Relaxed structures from a DFT study of interstitial H near the interface of nitrided SiO2 on the polar faces of 4H-SiC

They can include metastable forms and reference structures, such as a clean host or a free molecule. Learned potentials proposed many of the starting structures, and made any amorphous part.

A periodic cell (C83H4N13O62Si122, net moment 1 μB), relaxed in r2SCAN:
284
Lattice="11.0972 0 0 -0.4268 11.089 0 -0.4669 -0.38 26.8402" pbc="T T T"
C 8.023 0.683 0.516
C 2.012 2.068 0.714
C 3.273 7.293 0.698
C 0.207 7.962 0.692
C 10.13 2.954 0.802
C 6.334 6.522 0.761
N 5.39 9.54 0.842
N 4.949 1.381 0.884
N 7.098 3.659 0.91
C 1.211 5.065 0.865
N 8.363 8.793 0.898
N 2.448 10.252 0.946
N 10.545 10.975 0.898
N 4.185 4.303 0.972
N 9.263 5.844 1.009
Si 9.733 1.136 1.302
Si 5.017 7.854 1.267
Si 1.991 8.564 1.335
Si 10.033 9.295 1.298
Si 7.062 10.04 1.278
Si 1.578 0.323 1.363
Si 6.624 1.641 1.416
Si 3.74 2.599 1.354
Si 0.765 3.339 1.43
Si 2.931 5.532 1.431
Si 8.047 7.097 1.407
Si 4.163 10.756 1.372
Si 8.848 4.174 1.464
Si 5.794 4.832 1.47
Si -0.147 6.27 1.471
C 9.68 1.137 3.211
C 4.995 7.775 3.194
C 1.992 8.5 3.232
C 10.127 9.245 3.212
C 7.136 10.022 3.2
C 1.576 0.385 3.251
C 6.711 1.882 3.26
C 3.713 2.597 3.253
C 0.745 3.339 3.295
C 8.826 4.092 3.303
C 5.861 4.825 3.306
C 2.88 5.568 3.297
C -0.119 6.295 3.321
C 7.979 7.056 3.281
C 4.136 10.736 3.256
Si 6.277 0.14 3.848
Si 8.837 10.485 3.85
Si 3.286 0.87 3.891
Si 0.299 1.607 3.884
Si 8.408 2.356 3.892
Si 5.424 3.093 3.904
Si 2.454 3.833 3.914
Si 10.553 4.569 3.925
Si 7.558 5.337 3.928
Si 4.58 6.072 3.905
Si 1.591 6.795 3.913
Si 9.688 7.547 3.908
Si 6.703 8.301 3.865
Si 3.709 9.011 3.864
Si 0.723 9.744 3.873
C 6.276 0.141 5.773
C 3.291 0.879 5.787
C 0.3 1.611 5.777
C 8.413 2.355 5.783
C 5.43 3.097 5.79
C 2.447 3.838 5.798
C 10.548 4.574 5.802
C 7.558 5.327 5.804
C 4.582 6.066 5.792
C 1.588 6.795 5.801
C 9.688 7.542 5.794
C 6.695 8.284 5.773
C 3.713 9.006 5.773
C 0.728 9.74 5.773
C 8.838 10.486 5.757
Si 1.583 0.375 6.397
Si 9.691 1.114 6.395
Si 6.706 1.859 6.412
Si 3.726 2.603 6.412
Si 0.736 3.338 6.408
Si 8.833 4.086 6.408
Si 5.852 4.826 6.422
Si 2.876 5.567 6.415
Si -0.128 6.31 6.411
Si 7.979 7.055 6.419
Si 4.995 7.788 6.417
Si 2.01 8.519 6.421
Si 10.118 9.264 6.411
Si 7.127 10.005 6.401
Si 4.146 10.734 6.407
C 1.586 0.371 8.279
C 9.691 1.11 8.276
C 6.707 1.867 8.305
C 3.733 2.608 8.292
C 0.737 3.342 8.29
C 8.829 4.094 8.28
C 5.849 4.827 8.311
C 2.88 5.567 8.295
C -0.132 6.314 8.289
C 7.982 7.05 8.312
C 4.994 7.782 8.311
C 2.007 8.517 8.321
C 10.121 9.266 8.306
C 7.128 10 8.3
C 4.141 10.732 8.309
Si -0.115 -0.1 8.935
Si 7.987 0.634 8.933
Si 4.999 1.371 8.938
Si 2.035 2.084 8.889
Si 10.095 2.843 8.869
Si 7.132 3.597 8.935
Si 4.145 4.332 8.949
Si 1.165 5.101 8.892
Si 9.269 5.811 8.933
Si 6.274 6.552 8.945
Si 8.413 8.779 8.939
Si 5.422 9.501 8.945
Si 3.289 7.285 8.957
Si 0.293 8.028 8.951
Si 2.432 10.242 8.953
C 10.088 2.843 10.72
C -0.107 -0.09 10.842
C 7.99 0.64 10.833
C 4.995 1.372 10.836
C 2.046 2.075 10.752
C 7.14 3.604 10.832
C 1.167 5.113 10.754
C 9.273 5.808 10.837
C 6.277 6.551 10.842
C 8.417 8.786 10.836
C 5.416 9.491 10.848
C 4.149 4.335 10.859
C 3.281 7.277 10.865
C 0.282 8.024 10.862
C 2.426 10.236 10.868
Si 0.734 3.341 11.158
Si 9.711 1.15 11.44
Si 6.702 1.879 11.444
Si 8.867 4.071 11.442
Si 7.992 7.055 11.441
Si 1.592 0.401 11.505
Si 3.707 2.606 11.466
Si 5.867 4.829 11.481
Si 2.847 5.547 11.493
Si -0.119 6.283 11.492
Si 4.988 7.759 11.496
Si 1.987 8.502 11.491
Si 10.121 9.288 11.479
Si 7.122 10.006 11.458
Si 4.142 10.733 11.466
C 0.737 3.336 12.883
C 9.728 1.178 13.34
C 6.687 1.891 13.315
C 8.001 7.066 13.307
C 7.114 10.016 13.347
C 3.691 2.618 13.377
C 8.903 4.058 13.363
C 5.907 4.84 13.398
C 2.828 5.51 13.434
C -0.126 6.26 13.449
C 4.971 7.731 13.419
C 1.971 8.493 13.378
C 10.116 9.32 13.392
C 4.14 10.72 13.358
C 1.595 0.424 13.5
Si 0.361 1.846 13.907
Si 8.409 2.366 13.931
Si 2.216 3.743 13.898
Si -0.372 4.39 13.909
Si 7.665 5.339 13.931
Si 3.687 8.991 13.935
Si 6.259 0.167 13.952
Si 3.337 0.895 14.014
Si 5.426 3.136 13.994
Si 9.679 7.591 13.963
Si 6.702 8.271 13.977
Si 8.808 10.561 13.951
Si 4.555 5.972 14.059
Si 1.569 6.74 14.088
Si 0.722 9.752 14.077
C 0.737 3.308 15.205
O 7.952 5.464 15.548
H 6.713 8.264 15.459
O 3.644 0.977 15.64
O 8.393 2.201 15.572
O 3.493 8.951 15.56
O 8.56 10.746 15.589
N 6.307 0.417 15.698
O 4.557 5.692 15.703
N 9.509 7.788 15.677
N 5.381 3.114 15.757
N 0.742 9.438 15.829
N 1.634 6.803 15.869
Si 7.929 0.763 16.2
Si 5.064 1.474 16.299
H 0.722 3.283 16.294
Si 2.14 8.444 16.3
Si 8.987 6.334 16.439
Si 5.018 4.507 16.736
O 10.358 5.457 16.712
Si -0.618 8.788 16.706
Si 0.613 6.267 17.185
O 6.129 5.183 17.72
O 0.034 7.697 17.733
O 7.927 0.879 17.78
O 3.922 3.944 17.837
O 8.225 6.789 17.762
O 2.605 8.416 17.827
O 9.762 9.703 17.834
O 4.915 1.528 17.917
Si 6.874 6.365 18.527
O 1.16 5.667 18.614
O 5.95 7.689 18.691
O 0.273 0.671 18.832
Si 3.999 2.599 18.752
O 2.514 2.001 18.949
Si 10.01 10.484 19.223
Si 7.623 0.394 19.28
O 2.07 10.431 19.346
O 6.026 10.354 19.324
Si 2.47 8.864 19.357
Si 1.724 0.752 19.556
Si 5.534 8.851 19.742
O 9.001 -0.237 19.801
O 7.43 5.833 19.943
Si 0.68 6.392 20.027
O 3.945 8.796 20.005
O 7.407 1.743 20.142
O 10.138 6.233 20.119
O 1.432 7.851 20.097
O 4.619 2.806 20.222
O -0.369 9.821 20.558
Si 8.801 5.535 20.751
O 8.918 3.906 20.856
O 6.234 8.462 21.14
O 1.442 0.872 21.161
Si 7.911 2.724 21.339
O 1.186 5.669 21.392
Si 5.121 2.617 21.742
Si 0.226 10.688 21.82
O 6.538 3.393 21.906
O 5.44 1.077 22.161
O 8.571 6.137 22.225
O 7.599 10.439 22.169
O 8.649 1.857 22.499
Si 6.609 9.215 22.503
O 3.97 3.115 22.748
O 10.538 0.074 22.752
O 1.272 9.919 22.793
Si 8.984 0.348 22.988
Si 1.289 5.796 22.995
O 5.31 9.811 23.251
O 2.354 6.924 23.445
Si 5.285 0.24 23.539
O 1.818 4.38 23.54
Si 7.726 6.615 23.494
O 7.338 8.168 23.451
O 6.391 5.71 23.67
O -0.101 6.144 23.735
O 3.727 0.235 23.886
Si 3.167 3.662 24.028
Si 2.039 10.367 24.159
O 8.664 0.042 24.562
O 4.588 7.318 24.717
O 6.161 0.862 24.778
O 4.193 4.674 24.767
Si 5.286 5.86 24.829
O 8.626 6.535 24.814
Si 2.987 7.529 24.797
O 2.572 9.064 24.927
O 1.497 0.137 25.118
O 2.626 2.541 25.062
Si 10.122 6.062 25.096
O -0.076 2.152 25.204
O 8.233 2.395 25.38
Si 7.625 0.85 25.514
O 9.975 4.474 25.452
Si 1.408 1.654 25.68
Si 9.729 2.921 25.824
O 2.511 6.704 26.119
O -0.293 7.152 26.12
O 6.114 5.796 26.216
H 0.791 4.694 26.615
H 6.655 3.322 26.725

A periodic cell (C83H4N13O62Si122, net moment 1 μB), relaxed in r2SCAN:
284
Lattice="11.0972 0 0 -0.4268 11.089 0 -0.4669 -0.38 26.8402" pbc="T T T"
C 7.993 0.682 0.537
C 2.017 2.061 0.713
C 3.282 7.289 0.697
C 0.208 7.952 0.687
C 10.123 2.943 0.794
C 6.335 6.529 0.761
N 4.966 1.36 0.938
C 1.212 5.06 0.864
N 8.373 8.786 0.888
N 5.399 9.569 0.869
N 2.439 10.245 0.943
N 10.541 10.972 0.897
N 7.111 3.666 1.029
N 4.194 4.286 0.979
N 9.258 5.839 1.009
Si 9.723 1.132 1.306
Si 6.665 1.907 1.276
Si 5.021 7.86 1.282
Si 1.988 8.55 1.334
Si 10.044 9.291 1.295
Si 7.101 10.007 1.256
Si 1.571 0.324 1.362
Si 3.743 2.586 1.369
Si 0.758 3.333 1.423
Si 8.805 4.161 1.444
Si 2.94 5.517 1.43
Si 8.048 7.083 1.407
Si 4.123 10.75 1.368
Si 5.826 4.81 1.46
Si -0.153 6.259 1.469
C 9.679 1.135 3.21
C 6.702 1.861 3.209
C 4.989 7.774 3.2
C 1.989 8.498 3.232
C 10.122 9.241 3.21
C 7.125 10.029 3.184
C 1.573 0.38 3.251
C 3.705 2.593 3.262
C 0.742 3.336 3.291
C 8.832 4.093 3.305
C 5.85 4.834 3.316
C 2.878 5.565 3.297
C -0.12 6.29 3.32
C 7.977 7.059 3.281
C 4.135 10.731 3.253
Si 8.833 10.489 3.844
Si 6.273 0.149 3.866
Si 3.282 0.87 3.893
Si 0.294 1.606 3.884
Si 8.396 2.352 3.876
Si 5.425 3.086 3.892
Si 2.449 3.83 3.915
Si 10.548 4.564 3.927
Si 7.555 5.332 3.926
Si 4.576 6.068 3.913
Si 1.588 6.789 3.911
Si 9.688 7.541 3.907
Si 6.695 8.3 3.861
Si 3.706 9.006 3.867
Si 0.718 9.74 3.874
C 6.273 0.141 5.774
C 3.286 0.874 5.787
C 0.297 1.608 5.776
C 8.407 2.352 5.776
C 5.429 3.093 5.784
C 2.444 3.835 5.798
C 10.547 4.57 5.804
C 7.555 5.326 5.804
C 4.576 6.065 5.797
C 1.585 6.792 5.801
C 9.686 7.538 5.793
C 6.692 8.284 5.77
C 3.708 9.004 5.775
C 0.724 9.737 5.773
C 8.833 10.481 5.752
Si 1.578 0.371 6.397
Si 9.685 1.112 6.389
Si 6.704 1.861 6.411
Si 3.725 2.601 6.409
Si 0.733 3.335 6.409
Si 8.83 4.083 6.404
Si 5.849 4.823 6.419
Si 2.872 5.564 6.417
Si -0.13 6.306 6.412
Si 7.976 7.052 6.418
Si 4.992 7.786 6.418
Si 2.005 8.515 6.422
Si 10.114 9.26 6.409
Si 7.125 10.001 6.401
Si 4.139 10.731 6.408
C 1.582 0.366 8.278
C 9.687 1.106 8.271
C 6.704 1.863 8.303
C 3.731 2.604 8.289
C 0.734 3.338 8.29
C 8.826 4.089 8.278
C 5.846 4.822 8.309
C 2.876 5.563 8.296
C -0.135 6.31 8.289
C 7.979 7.047 8.311
C 4.991 7.779 8.31
C 2.004 8.513 8.321
C 10.117 9.262 8.305
C 7.125 9.996 8.298
C 4.138 10.729 8.308
Si -0.119 -0.104 8.933
Si 7.984 0.63 8.932
Si 4.996 1.367 8.938
Si 2.033 2.08 8.888
Si 10.092 2.839 8.867
Si 7.129 3.593 8.934
Si 4.143 4.328 8.948
Si 1.162 5.096 8.892
Si 9.266 5.806 8.932
Si 6.27 6.548 8.944
Si 8.41 8.774 8.939
Si 5.419 9.497 8.945
Si 3.286 7.281 8.957
Si 0.29 8.024 8.952
Si 2.429 10.237 8.953
C 10.086 2.837 10.717
C -0.11 -0.095 10.84
C 7.988 0.635 10.831
C 4.992 1.367 10.834
C 2.044 2.07 10.75
C 7.137 3.598 10.83
C 1.164 5.108 10.754
C 9.271 5.802 10.835
C 6.274 6.546 10.841
C 8.414 8.781 10.834
C 5.413 9.486 10.847
C 4.146 4.329 10.858
C 3.279 7.272 10.865
C 0.279 8.019 10.862
C 2.423 10.231 10.867
Si 0.731 3.335 11.156
Si 9.708 1.145 11.439
Si 6.699 1.874 11.444
Si 8.865 4.065 11.44
Si 7.989 7.049 11.44
Si 1.589 0.396 11.505
Si 3.704 2.601 11.465
Si 5.864 4.823 11.48
Si 2.844 5.542 11.493
Si -0.122 6.278 11.492
Si 4.986 7.754 11.496
Si 1.984 8.497 11.492
Si 10.118 9.282 11.479
Si 7.119 10.001 11.458
Si 4.14 10.728 11.466
C 0.734 3.329 12.881
C 9.726 1.172 13.339
C 6.684 1.885 13.314
C 7.998 7.059 13.306
C 7.111 10.01 13.346
C 3.688 2.611 13.375
C 8.901 4.051 13.361
C 5.904 4.833 13.396
C 2.825 5.505 13.433
C -0.128 6.254 13.448
C 4.969 7.725 13.419
C 1.968 8.487 13.378
C 10.113 9.313 13.391
C 4.138 10.714 13.358
C 1.592 0.417 13.499
Si 0.358 1.84 13.906
Si 8.407 2.36 13.931
Si 2.213 3.737 13.896
Si -0.374 4.384 13.907
Si 7.662 5.332 13.929
Si 3.684 8.985 13.936
Si 6.256 0.161 13.953
Si 3.334 0.889 14.014
Si 5.423 3.128 13.992
Si 9.677 7.584 13.962
Si 6.699 8.265 13.977
Si 8.805 10.555 13.95
Si 4.553 5.965 14.059
Si 1.568 6.734 14.089
Si 0.718 9.745 14.078
C 0.735 3.3 15.203
O 7.955 5.452 15.544
H 6.712 8.258 15.458
O 3.641 0.97 15.64
O 8.391 2.194 15.571
O 3.489 8.947 15.561
O 8.558 10.74 15.587
N 6.305 0.411 15.7
O 4.556 5.685 15.701
N 9.507 7.776 15.676
N 5.377 3.104 15.753
N 0.737 9.431 15.829
N 1.637 6.799 15.87
Si 7.928 0.756 16.201
Si 5.06 1.467 16.301
H 0.72 3.275 16.292
Si 2.137 8.442 16.303
Si 8.993 6.318 16.435
Si 5.011 4.495 16.732
O 10.366 5.444 16.703
Si -0.622 8.777 16.706
Si 0.616 6.258 17.185
O 6.13 5.156 17.715
O 0.033 7.686 17.733
O 7.933 0.87 17.781
O 3.905 3.935 17.823
O 8.236 6.759 17.763
O 2.599 8.424 17.83
O 9.75 9.686 17.833
O 4.911 1.526 17.918
Si 6.88 6.337 18.521
O 1.162 5.655 18.612
O 5.957 7.665 18.658
O 0.294 0.634 18.827
Si 3.994 2.6 18.753
O 2.52 1.984 18.978
Si 10.013 10.462 19.223
Si 7.629 0.381 19.282
O 6.036 10.334 19.31
Si 2.485 8.847 19.37
O 2.096 10.416 19.392
Si 1.731 0.73 19.577
Si 5.554 8.824 19.718
O 9.009 -0.246 19.807
O 7.432 5.804 19.937
Si 0.685 6.372 20.031
O 3.968 8.76 19.999
O 7.413 1.728 20.145
O 10.142 6.212 20.122
O 1.445 7.828 20.101
O 4.627 2.847 20.211
O -0.37 9.789 20.553
Si 8.801 5.518 20.755
O 8.92 3.889 20.877
O 6.291 8.421 21.093
O 1.414 0.851 21.177
Si 7.92 2.698 21.353
O 1.191 5.645 21.393
Si 5.119 2.61 21.729
Si 0.209 10.653 21.825
O 6.545 3.358 21.925
O 5.395 1.048 22.089
O 8.565 6.141 22.22
O 7.564 10.43 22.185
O 8.661 1.825 22.503
Si 6.593 9.181 22.471
O 10.518 0.015 22.762
O 3.983 3.106 22.753
O 1.258 9.885 22.796
Si 8.971 0.315 23.014
Si 1.292 5.774 22.997
O 5.236 9.75 23.134
O 2.348 6.912 23.445
Si 5.26 0.188 23.454
O 1.83 4.364 23.548
Si 7.721 6.607 23.494
O 7.304 8.155 23.452
O 6.397 5.69 23.675
O -0.1 6.12 23.733
O 3.714 0.213 23.852
Si 3.183 3.651 24.036
Si 2.031 10.348 24.152
O 8.665 0.009 24.589
O 6.182 0.77 24.668
O 4.588 7.309 24.701
O 4.197 4.669 24.78
Si 5.293 5.852 24.834
O 8.634 6.545 24.807
Si 2.99 7.518 24.79
O 2.57 9.053 24.932
O 1.502 0.127 25.117
O 2.648 2.525 25.068
Si 10.121 6.05 25.093
O -0.058 2.159 25.204
O 8.26 2.357 25.339
Si 7.593 0.846 25.499
O 9.965 4.467 25.456
Si 1.418 1.648 25.676
Si 9.724 2.906 25.812
O 2.523 6.697 26.12
O -0.289 7.141 26.118
O 6.122 5.847 26.216
H 6.029 2.211 26.431
H 0.79 4.688 26.614

A periodic cell (C83H4N13O62Si122, net moment 1 μB), relaxed in r2SCAN:
284
Lattice="11.0972 0 0 -0.4268 11.089 0 -0.4669 -0.38 26.8402" pbc="T T T"
C 7.981 0.699 0.544
C 2.026 2.06 0.713
C 3.288 7.289 0.698
C 0.222 7.963 0.685
C 10.138 2.93 0.786
C 6.344 6.511 0.765
N 4.99 1.366 0.925
C 1.212 5.065 0.87
N 8.373 8.798 0.891
N 5.403 9.565 0.871
N 2.448 10.252 0.944
N 10.543 10.973 0.896
N 7.034 3.583 1.002
N 4.176 4.287 0.977
N 9.276 5.886 1.04
Si 9.728 1.138 1.307
Si 5.027 7.853 1.288
Si 1.997 8.556 1.333
Si 10.048 9.295 1.296
Si 7.1 10.011 1.26
Si 1.574 0.327 1.361
Si 6.658 1.88 1.355
Si 3.75 2.587 1.365
Si 0.761 3.334 1.424
Si 8.765 4.157 1.352
Si 2.937 5.519 1.433
Si 8.049 7.1 1.418
Si 4.132 10.753 1.366
Si 5.815 4.778 1.451
Si -0.137 6.275 1.477
C 9.68 1.136 3.21
C 6.704 1.853 3.245
C 4.991 7.774 3.204
C 1.991 8.499 3.231
C 10.123 9.242 3.211
C 7.125 10.031 3.189
C 1.575 0.38 3.25
C 3.709 2.592 3.261
C 0.742 3.336 3.29
C 8.824 4.096 3.259
C 5.847 4.831 3.31
C 2.879 5.567 3.3
C -0.116 6.295 3.325
C 7.975 7.065 3.287
C 4.139 10.733 3.254
Si 8.834 10.491 3.846
Si 6.273 0.139 3.883
Si 3.284 0.87 3.893
Si 0.296 1.607 3.883
Si 8.404 2.364 3.873
Si 5.422 3.089 3.901
Si 2.449 3.831 3.914
Si 10.536 4.563 3.909
Si 7.557 5.328 3.912
Si 4.579 6.066 3.912
Si 1.591 6.79 3.915
Si 9.688 7.543 3.909
Si 6.695 8.301 3.867
Si 3.707 9.007 3.868
Si 0.72 9.741 3.874
C 6.273 0.138 5.784
C 3.287 0.874 5.788
C 0.297 1.609 5.775
C 8.409 2.356 5.774
C 5.428 3.094 5.789
C 2.444 3.836 5.798
C 10.543 4.57 5.794
C 7.555 5.325 5.797
C 4.577 6.065 5.798
C 1.586 6.793 5.803
C 9.686 7.54 5.794
C 6.691 8.285 5.774
C 3.708 9.005 5.776
C 0.724 9.738 5.773
C 8.833 10.482 5.754
Si 1.578 0.372 6.397
Si 9.686 1.114 6.389
Si 6.706 1.862 6.412
Si 3.724 2.601 6.411
Si 0.731 3.337 6.404
Si 8.83 4.086 6.402
Si 5.851 4.825 6.419
Si 2.873 5.564 6.418
Si -0.131 6.304 6.408
Si 7.976 7.05 6.416
Si 4.991 7.786 6.42
Si 2.005 8.515 6.423
Si 10.114 9.26 6.41
Si 7.126 10 6.407
Si 4.138 10.73 6.413
C 1.581 0.367 8.279
C 9.687 1.107 8.271
C 6.705 1.864 8.305
C 3.73 2.605 8.291
C 0.733 3.339 8.287
C 8.825 4.09 8.277
C 5.846 4.823 8.31
C 2.875 5.564 8.297
C -0.136 6.309 8.287
C 7.979 7.046 8.311
C 4.99 7.779 8.312
C 2.003 8.513 8.322
C 10.116 9.262 8.306
C 7.125 9.996 8.302
C 4.137 10.729 8.311
Si -0.119 -0.103 8.934
Si 7.984 0.631 8.934
Si 4.995 1.368 8.939
Si 2.031 2.081 8.888
Si 10.091 2.84 8.867
Si 7.129 3.594 8.935
Si 4.143 4.328 8.949
Si 1.161 5.096 8.892
Si 9.265 5.806 8.932
Si 6.27 6.548 8.945
Si 8.41 8.773 8.94
Si 5.418 9.497 8.948
Si 3.286 7.281 8.958
Si 0.289 8.023 8.951
Si 2.427 10.238 8.955
C 10.085 2.838 10.718
C -0.111 -0.095 10.841
C 7.987 0.635 10.833
C 4.991 1.368 10.836
C 2.042 2.07 10.751
C 7.136 3.599 10.832
C 1.163 5.108 10.755
C 9.27 5.802 10.836
C 6.273 6.546 10.842
C 8.413 8.78 10.836
C 5.412 9.486 10.849
C 4.145 4.33 10.859
C 3.278 7.272 10.867
C 0.278 8.019 10.862
C 2.421 10.231 10.868
Si 0.73 3.336 11.158
Si 9.707 1.146 11.44
Si 6.698 1.874 11.445
Si 8.864 4.065 11.442
Si 7.988 7.049 11.442
Si 1.588 0.397 11.505
Si 3.703 2.601 11.466
Si 5.864 4.823 11.483
Si 2.843 5.542 11.494
Si -0.123 6.278 11.492
Si 4.984 7.753 11.498
Si 1.983 8.498 11.492
Si 10.116 9.282 11.48
Si 7.118 10.001 11.459
Si 4.138 10.728 11.466
C 0.733 3.329 12.883
C 9.724 1.172 13.341
C 6.683 1.885 13.315
C 7.997 7.059 13.308
C 7.109 10.01 13.347
C 3.687 2.612 13.377
C 8.9 4.051 13.364
C 5.903 4.833 13.399
C 2.824 5.505 13.435
C -0.129 6.254 13.45
C 4.967 7.724 13.422
C 1.967 8.487 13.379
C 10.111 9.313 13.392
C 4.135 10.714 13.358
C 1.59 0.418 13.499
Si 0.357 1.84 13.907
Si 8.405 2.359 13.934
Si 2.212 3.737 13.898
Si -0.375 4.384 13.909
Si 7.661 5.332 13.932
Si 3.683 8.985 13.937
Si 6.254 0.161 13.952
Si 3.333 0.889 14.014
Si 5.421 3.128 13.996
Si 9.675 7.585 13.964
Si 6.698 8.265 13.979
Si 8.804 10.555 13.951
Si 4.551 5.964 14.063
Si 1.567 6.735 14.09
Si 0.717 9.746 14.078
C 0.734 3.301 15.204
O 7.953 5.455 15.548
H 6.711 8.259 15.46
O 3.637 0.969 15.641
O 8.387 2.191 15.575
O 3.488 8.948 15.562
O 8.555 10.738 15.589
N 6.3 0.408 15.698
O 4.554 5.681 15.706
N 9.505 7.778 15.678
N 5.375 3.103 15.758
N 0.736 9.432 15.828
N 1.635 6.801 15.87
Si 7.922 0.752 16.202
Si 5.057 1.464 16.302
H 0.719 3.275 16.294
Si 2.135 8.444 16.303
Si 8.99 6.321 16.44
Si 5.015 4.494 16.739
O 10.363 5.446 16.707
Si -0.622 8.778 16.708
Si 0.615 6.26 17.185
O 6.133 5.161 17.719
O 0.031 7.687 17.734
O 7.915 0.86 17.781
O 3.919 3.932 17.841
O 8.233 6.766 17.767
O 2.593 8.43 17.831
O 9.757 9.691 17.836
O 4.91 1.516 17.92
Si 6.884 6.336 18.533
O 1.167 5.656 18.61
O 5.962 7.66 18.698
O 0.297 0.644 18.829
Si 4.004 2.591 18.764
O 2.523 1.99 18.987
Si 10.018 10.471 19.224
Si 7.626 0.377 19.287
O 6.042 10.322 19.339
Si 2.474 8.851 19.371
O 2.09 10.422 19.397
Si 1.731 0.738 19.584
O 9.016 -0.229 19.801
Si 5.543 8.819 19.751
O 7.444 5.791 19.942
Si 0.69 6.369 20.03
O 3.953 8.763 20.003
O 7.405 1.727 20.144
O 10.149 6.202 20.124
O 1.436 7.832 20.101
O 4.64 2.813 20.225
O -0.372 9.8 20.56
Si 8.814 5.502 20.758
O 8.938 3.874 20.874
O 1.411 0.859 21.184
O 6.228 8.415 21.152
Si 7.926 2.691 21.349
O 1.205 5.643 21.391
Si 5.138 2.61 21.746
Si 0.212 10.659 21.833
O 6.56 3.372 21.92
O 5.442 1.062 22.148
O 7.6 10.394 22.146
O 8.58 6.119 22.225
O 8.656 1.803 22.496
Si 6.608 9.181 22.507
O 10.527 0.013 22.785
O 3.995 3.114 22.757
O 1.269 9.89 22.796
Si 8.969 0.293 22.998
Si 1.307 5.775 22.995
O 5.314 9.795 23.248
O 2.365 6.912 23.441
Si 5.283 0.225 23.526
Si 7.739 6.59 23.499
O 7.34 8.142 23.462
O 1.839 4.366 23.551
O 6.407 5.684 23.677
O -0.084 6.133 23.73
O 3.722 0.215 23.858
Si 3.193 3.653 24.041
Si 2.042 10.347 24.154
O 8.606 -0.047 24.56
O 4.601 7.311 24.695
O 6.141 0.855 24.771
O 4.205 4.673 24.787
Si 5.302 5.853 24.833
O 8.646 6.509 24.815
Si 3.002 7.516 24.789
O 2.582 9.05 24.93
O 1.516 0.12 25.125
O 2.662 2.522 25.068
Si 10.145 6.045 25.094
O -0.039 2.146 25.193
O 8.306 2.312 25.304
O 10.018 4.456 25.448
Si 7.605 0.83 25.503
Si 1.433 1.643 25.677
Si 9.749 2.895 25.809
O 2.536 6.696 26.12
O -0.277 7.146 26.118
O 6.134 5.859 26.215
H 7.855 4.136 26.523
H 0.795 4.694 26.62
